Relaxed crystal structures

BiNiO(AsO4) (P21/c), relaxed in r2SCAN+U:
{"group": "P2_1/n", "cell": {"a": 7.431, "b": 11.576, "c": 5.253, "beta": 106.93}, "sites": [["Bi", "4e", 0.1816, 0.0995, 0.1074], ["Ni", "4e", 0.8205, 0.0767, 0.3731], ["As", "4e", 0.0269, 0.3501, 0.2132], ["O", "4e", 0.9885, 0.2136, 0.3043], ["O", "4e", 0.1703, 0.426, 0.466], ["O", "4e", 0.127, 0.3247, 0.968], ["O", "4e", 0.823, 0.4232, 0.0881], ["O", "4e", 0.0168, 0.9766, 0.2558]]}

CaZrO3 (Pnma), relaxed in r2SCAN+U:
{"group": "Pbnm", "cell": {"a": 5.579, "b": 5.77, "c": 8.013}, "sites": [["Ca", "4c", 0.9863, 0.0516, 0.25], ["Zr", "4b", 0.5, 0, 0], ["O", "4c", 0.1078, 0.4583, 0.25], ["O", "8d", 0.6975, 0.2999, 0.0573]]}

LaBi3Ni4O12 (P1), relaxed in r2SCANh:
{"group": "P1", "cell": {"a": 5.355, "b": 5.62, "c": 7.746, "alpha": 91.77, "beta": 90.17, "gamma": 90.46}, "sites": [["La", "1a", 0.0051, -0.0037, -0.0021], ["Bi", "1a", 0.0202, 0.1118, 0.4754], ["Bi", "1a", 0.4847, 0.6257, 0.5008], ["Bi", "1a", 0.5301, 0.4984, 0.959], ["Ni", "1a", 0.0098, 0.5474, 0.2461], ["Ni", "1a", 0.0159, 0.5571, 0.7397], ["Ni", "1a", 0.5149, 0.0579, 0.2469], ["Ni", "1a", 0.5225, 0.0596, 0.7411], ["O", "1a", 0.1567, 0.5826, 0.9936], ["O", "1a", 0.2054, 0.8538, 0.3013], ["O", "1a", 0.2346, 0.8328, 0.6727], ["O", "1a", 0.3236, 0.3723, 0.3289], ["O", "1a", 0.3516, 0.3806, 0.6962], ["O", "1a", 0.435, 0.1352, 0.0001], ["O", "1a", 0.6195, 0.9819, 0.4892], ["O", "1a", 0.6917, 0.7074, 0.1625], ["O", "1a", 0.7074, 0.7557, 0.8018], ["O", "1a", 0.8082, 0.2865, 0.819], ["O", "1a", 0.8497, 0.2176, 0.225], ["O", "1a", 0.8622, 0.5318, 0.4951]]}
